Relaxed crystal structures

NaEuMo2O8 (I-4), relaxed in r2SCAN:
{"group": "I-4", "cell": {"a": 5.24, "c": 11.326}, "sites": [["Na", "2a", 0, 0, 0], ["Eu", "2c", 0, 0.5, 0.25], ["Mo", "2b", 0, 0, 0.5], ["Mo", "2d", 0, 0.5, 0.75], ["O", "8g", 0.1462, 0.2392, 0.4118], ["O", "8g", 0.1568, 0.7416, 0.8328]]}

Eu2O3 (R-3c), relaxed in r2SCAN:
{"group": "R-3c", "cell": {"a": 5.968, "c": 15.094}, "sites": [["Eu", "12c", 0, 0, 0.3607], ["O", "18e", 0.2908, 0, 0.25]]}

NaEuMo2O8 (P-3m1), relaxed in r2SCAN:
{"group": "P-3m1", "cell": {"a": 5.941, "c": 6.717}, "sites": [["Eu", "1a", 0, 0, 0], ["Na", "1b", 0, 0, 0.5], ["Mo", "2d", "1/3", "2/3", 0.3081], ["O", "2d", "1/3", "2/3", 0.563], ["O", "6i", 0.1686, 0.3372, 0.2241]]}

NaEuMo2O8 (C2/m), relaxed in r2SCAN:
{"group": "C2/m", "cell": {"a": 9.173, "b": 6.106, "c": 7.162, "beta": 87.32}, "sites": [["Eu", "2a", 0, 0, 0], ["Na", "2c", 0, 0, 0.5], ["Mo", "4i", 0.3594, 0, 0.2556], ["O", "4i", 0.2416, 0, 0.0667], ["O", "4i", 0.258, 0, 0.4632], ["O", "8j", 0.4698, 0.2426, 0.2383]]}

Eu2O3 (C2/m), relaxed in r2SCAN:
{"group": "C2/m", "cell": {"a": 13.879, "b": 3.648, "c": 8.787, "beta": 99.49}, "sites": [["Eu", "4i", 0.6371, 0, 0.491], ["Eu", "4i", 0.6859, 0, 0.1355], ["Eu", "4i", 0.9656, 0, 0.1902], ["O", "4i", 0.1296, 0, 0.2892], ["O", "4i", 0.8251, 0, 0.0252], ["O", "4i", 0.7982, 0, 0.3696], ["O", "4i", 0.4743, 0, 0.3429], ["O", "2b", 0, 0.5, 0]]}

NaEuMo2O8 (I-4m2), relaxed in r2SCAN:
{"group": "I-4m2", "cell": {"a": 7.388, "c": 6.566}, "sites": [["Eu", "2a", 0, 0, 0], ["Na", "2c", 0, 0.5, 0.25], ["Mo", "2b", 0, 0, 0.5], ["Mo", "2d", 0, 0.5, 0.75], ["O", "8i", 0.1834, 0, 0.6731], ["O", "8i", 0.3071, 0, 0.0919]]}
